Relaxed structures: I-42d CuInSe2(101) on I-42d AgGaSe2(101)

1 cell of CuInSe2(101) on 1 of AgGaSe2(101), with [010] along [010]; the film is strained by +3.4% and −3.8% in the plane and −0.2% along its normal. The learned potential PET-MAD placed the film on the substrate, for up to three pairs of terminations. DFT then relaxed up to 6 Å on each side of the interface, with the rest of the substrate held and the rest of the film rigid, and the same atoms of each slab alone.

The interface (10 Ag, 10 Cu, 10 Ga, 10 In and 40 Se atoms), relaxed in r2SCAN+rVV10:
80
Lattice="5.9815 0 0 2.9908 6.2408 0 0 0 64" pbc="T T F"
Se 3.884 0.16 6.555
Ag 2.8 4.954 7.101
Ag 5.674 1.465 7.888
Se 4.622 3.883 8.381
Ga 6.063 5.856 8.716
Se 1.711 1.488 9.49
Ga 2.996 3.444 10.131
Se 7.474 5.259 10.615
Ag 5.981 1.016 11.436
Se 4.302 2.934 12.092
Ag 5.981 4.853 12.749
Se 1.495 0.619 13.566
Ga 2.991 2.449 14.061
Se 7.661 4.367 14.717
Ga 5.981 0.045 15.373
Se 4.486 1.875 15.868
Ag 5.981 3.882 16.686
Se 4.302 5.801 17.342
Ag 2.991 1.478 17.998
Se 7.477 3.485 18.816
Ga 2.991 5.315 19.311
Se 4.67 0.993 19.967
Ga 5.981 2.912 20.623
Se 4.486 4.742 21.118
Ag 2.991 0.508 21.936
Se 1.311 2.426 22.592
Ag 2.991 4.345 23.248
Se 4.486 0.111 24.066
Ga 5.981 1.941 24.561
Se 4.67 3.86 25.217
Ga 5.981 5.778 25.873
Se 1.495 1.368 26.368
Ag 2.924 3.428 27.136
Se 7.278 5.338 27.864
Ag 6.02 0.984 28.521
Se 4.477 2.993 29.228
Ga 5.982 4.782 29.833
Se 1.639 0.437 30.515
Ga 3.047 2.35 31.059
Se 7.526 4.205 31.652
Cu 2.971 6.079 32.199
Se 4.598 1.73 32.824
Cu 6.023 3.586 33.442
Se 4.455 5.355 33.982
In 2.976 1.079 34.774
Se 7.28 2.973 35.408
In 2.98 4.853 36.072
Se 4.461 0.582 36.864
Cu 5.984 2.385 37.352
Se 4.632 4.266 38
Cu 6 6.133 38.653
Se 1.468 1.679 39.132
In 2.997 3.626 39.935
Se 7.295 5.508 40.584
In 5.987 1.149 41.234
Se 4.459 3.095 42.037
Cu 6 4.881 42.515
Se 1.642 0.507 43.169
Cu 3.009 2.375 43.822
Se 7.45 4.162 44.301
In 2.997 6.108 45.104
Se 4.304 1.749 45.753
In 5.987 3.631 46.403
Se 4.459 5.577 47.206
Cu 3.009 1.123 47.684
Se 1.642 2.99 48.338
Cu 3.009 4.857 48.991
Se 4.459 0.403 49.47
In 5.987 2.349 50.273
Se 4.304 4.231 50.922
In 5.987 6.114 51.572
Se 1.497 1.848 52.361
Cu 2.998 3.665 52.908
Se 7.617 5.56 53.515
Cu 6.13 1.099 54.214
Se 4.617 2.989 54.573
In 5.971 5.058 55.517
In 2.58 2.712 56.084
Se 1.247 0.561 56.268
Se 7.562 4.548 57.453

The strained slab of I-42d CuInSe2(101) alone (10 Cu, 10 In and 20 Se atoms), relaxed in r2SCAN+rVV10:
40
Lattice="5.9815 0 0 2.9908 6.2408 0 0 0 38.4" pbc="T T F"
Se 4.312 1.702 6.712
Cu 5.968 0.387 7.465
Cu 5.673 2.974 8.088
Se 4.6 5.25 8.258
In 3.112 1.079 8.899
Se 7.369 2.919 9.678
In 2.993 4.902 10.302
Se 4.455 0.593 11.107
Cu 5.989 2.385 11.583
Se 4.632 4.265 12.235
Cu 5.999 6.132 12.888
Se 1.468 1.679 13.367
In 2.996 3.625 14.169
Se 7.294 5.507 14.819
In 5.987 1.148 15.469
Se 4.458 3.094 16.272
Cu 5.999 4.88 16.75
Se 1.641 0.507 17.403
Cu 3.008 2.374 18.057
Se 7.449 4.161 18.535
In 2.996 6.107 19.338
Se 4.303 1.748 19.988
In 5.987 3.63 20.637
Se 4.458 5.576 21.441
Cu 3.009 1.122 21.919
Se 1.641 2.989 22.572
Cu 3.008 4.856 23.225
Se 4.458 0.402 23.704
In 5.987 2.348 24.507
Se 4.303 4.23 25.156
In 5.987 6.113 25.806
Se 1.497 1.847 26.595
Cu 2.998 3.664 27.142
Se 7.616 5.559 27.749
Cu 6.13 1.098 28.448
Se 4.616 2.988 28.807
In 5.971 5.057 29.752
In 2.579 2.711 30.319
Se 1.246 0.56 30.502
Se 7.562 4.547 31.688

The interface (10 Ag, 10 Cu, 10 Ga, 10 In and 40 Se atoms), relaxed in r2SCAN+rVV10:
80
Lattice="5.9815 0 0 2.9908 6.2408 0 0 0 64.8" pbc="T T F"
Se 4.583 3.966 6.837
Se 1.618 1.597 7.657
Ga 5.629 5.726 7.926
Ga 2.992 3.384 8.512
Se 7.616 5.357 9.141
Ag 6.142 1.218 9.813
Se 4.273 2.935 10.531
Ag 5.981 4.845 11.152
Se 1.495 0.619 12.007
Ga 2.991 2.449 12.502
Se 7.661 4.367 13.158
Ga 5.981 0.045 13.814
Se 4.486 1.875 14.309
Ag 5.981 3.882 15.127
Se 4.302 5.801 15.783
Ag 2.991 1.478 16.439
Se 7.477 3.485 17.257
Ga 2.991 5.315 17.752
Se 4.67 0.993 18.408
Ga 5.981 2.912 19.064
Se 4.486 4.742 19.559
Ag 2.991 0.508 20.377
Se 1.311 2.426 21.033
Ag 2.991 4.345 21.689
Se 4.486 0.111 22.507
Ga 5.981 1.941 23.002
Se 4.67 3.86 23.658
Ga 5.981 5.778 24.314
Se 1.495 1.368 24.809
Ag 2.991 3.374 25.627
Se 7.293 5.293 26.283
Ag 6.017 0.941 26.956
Se 4.503 2.956 27.735
Ga 5.973 4.796 28.24
Se 1.696 0.473 28.938
Ga 3.023 2.392 29.552
Se 7.513 4.237 30.009
Ag 5.899 0.07 30.857
Se 4.325 2.026 31.539
Ag 6.155 3.869 32.173
Se 4.394 5.709 32.945
In 2.917 1.427 33.648
Se 7.305 3.308 34.443
In 2.966 5.226 35.039
Se 4.418 0.958 35.75
Cu 5.919 2.739 36.333
Se 4.616 4.649 36.967
Cu 2.99 0.301 37.573
Se 1.44 2.075 38.088
In 2.951 4.05 38.878
Se 7.249 5.932 39.528
In 5.942 1.574 40.177
Se 4.413 3.519 40.98
Cu 5.954 5.306 41.458
Se 1.596 0.932 42.112
Cu 2.963 2.799 42.765
Se 7.404 4.586 43.244
In 5.942 0.291 44.047
Se 4.258 2.174 44.696
In 5.942 4.056 45.346
Se 4.413 6.002 46.149
Cu 2.963 1.547 46.627
Se 7.578 3.414 47.281
Cu 2.963 5.282 47.934
Se 4.413 0.828 48.413
In 5.942 2.774 49.216
Se 4.258 4.656 49.865
In 2.951 0.297 50.515
Se 1.423 2.243 51.318
Cu 2.963 4.029 51.796
Se 7.578 5.896 52.45
Cu 5.954 1.523 53.103
Se 4.415 3.32 53.578
In 5.944 5.25 54.383
Se 1.352 0.987 54.998
In 3.068 2.828 55.785
Se 7.566 4.918 56.406
Cu 5.635 0.952 56.599
Cu 5.936 3.534 57.175
Se 4.274 2.234 57.972

The strained slab of I-42d CuInSe2(101) alone (10 Cu, 10 In and 20 Se atoms), relaxed in r2SCAN+rVV10:
40
Lattice="5.9815 0 0 2.9908 6.2408 0 0 0 38.4" pbc="T T F"
Se 4.507 5.636 6.694
Se 7.184 3.359 7.919
In 2.555 1.214 8.06
In 2.948 5.1 8.646
Se 4.586 0.942 9.58
Cu 6.074 2.843 9.969
Se 4.589 4.623 10.656
Cu 2.981 0.27 11.247
Se 1.459 2.075 11.801
In 2.955 4.053 12.595
Se 7.253 5.935 13.244
In 5.946 1.576 13.894
Se 4.417 3.522 14.697
Cu 5.958 5.308 15.175
Se 1.6 0.934 15.829
Cu 2.967 2.802 16.482
Se 7.408 4.589 16.961
In 5.946 0.294 17.764
Se 4.263 2.176 18.413
In 5.946 4.058 19.063
Se 4.417 6.004 19.866
Cu 2.968 1.55 20.344
Se 7.582 3.417 20.997
Cu 2.967 5.284 21.651
Se 4.418 0.83 22.13
In 5.946 2.776 22.932
Se 4.263 4.658 23.582
In 2.955 0.3 24.232
Se 1.427 2.245 25.035
Cu 2.968 4.032 25.513
Se 7.582 5.899 26.166
Cu 5.958 1.525 26.82
Se 4.42 3.323 27.295
In 5.948 5.253 28.099
Se 1.357 0.989 28.715
In 3.072 2.83 29.502
Se 7.571 4.92 30.122
Cu 5.639 0.954 30.316
Cu 5.94 3.536 30.892
Se 4.279 2.237 31.689

The interface (10 Ag, 10 Cu, 10 Ga, 10 In and 40 Se atoms), relaxed in r2SCAN+rVV10:
80
Lattice="5.9815 0 0 2.9908 6.2408 0 0 0 64.8" pbc="T T F"
Se 3.884 0.16 6.809
Ag 2.8 4.954 7.355
Ag 5.674 1.465 8.142
Se 4.622 3.883 8.635
Ga 6.063 5.856 8.97
Se 1.711 1.488 9.744
Ga 2.996 3.444 10.385
Se 7.474 5.259 10.869
Ag 5.981 1.016 11.69
Se 4.302 2.934 12.346
Ag 5.981 4.853 13.003
Se 1.495 0.619 13.82
Ga 2.991 2.449 14.315
Se 7.661 4.367 14.971
Ga 5.981 0.045 15.628
Se 4.486 1.875 16.122
Ag 5.981 3.882 16.94
Se 4.302 5.801 17.596
Ag 2.991 1.478 18.253
Se 7.477 3.485 19.07
Ga 2.991 5.315 19.565
Se 4.67 0.993 20.221
Ga 5.981 2.912 20.878
Se 4.486 4.742 21.372
Ag 2.991 0.508 22.19
Se 1.311 2.426 22.846
Ag 2.991 4.345 23.503
Se 4.486 0.111 24.32
Ga 5.981 1.941 24.815
Se 4.67 3.86 25.471
Ga 5.981 5.778 26.127
Se 1.495 1.368 26.622
Ag 2.924 3.427 27.397
Se 7.283 5.343 28.113
Ag 6.112 0.93 28.829
Se 4.492 2.939 29.46
Ga 5.938 4.79 30.041
Se 1.618 0.36 30.872
Ga 3.018 2.266 31.244
Se 7.607 4.23 31.79
Se 4.517 1.516 33.029
In 5.962 3.577 33.777
Se 4.271 5.436 34.327
In 2.925 1.024 35.083
Se 1.473 3.042 35.844
Cu 3.059 4.828 36.282
Se 4.642 0.448 36.959
Cu 5.982 2.336 37.616
Se 4.462 4.134 38.107
In 5.982 6.098 38.9
Se 1.308 1.739 39.549
In 2.991 3.622 40.199
Se 7.444 5.567 41.002
Cu 5.995 1.113 41.48
Se 4.627 2.98 42.134
Cu 5.994 4.847 42.787
Se 1.463 0.393 43.266
In 2.991 2.339 44.068
Se 7.29 4.221 44.718
In 2.991 6.104 45.368
Se 4.454 1.808 46.171
Cu 5.995 3.595 46.649
Se 4.627 5.462 47.302
Cu 3.003 1.088 47.956
Se 1.463 2.875 48.434
In 2.991 4.822 49.237
Se 4.299 0.463 49.887
In 5.982 2.345 50.536
Se 4.454 4.291 51.34
Cu 5.995 6.077 51.817
Se 1.636 1.703 52.471
Cu 3.003 3.571 53.124
Se 7.446 5.368 53.6
In 5.984 1.057 54.404
Se 4.383 3.035 55.02
In 6.099 4.875 55.807
Se 1.625 0.725 56.427
Cu 2.685 3 56.621
Cu 2.986 5.581 57.197
Se 7.306 4.282 57.994
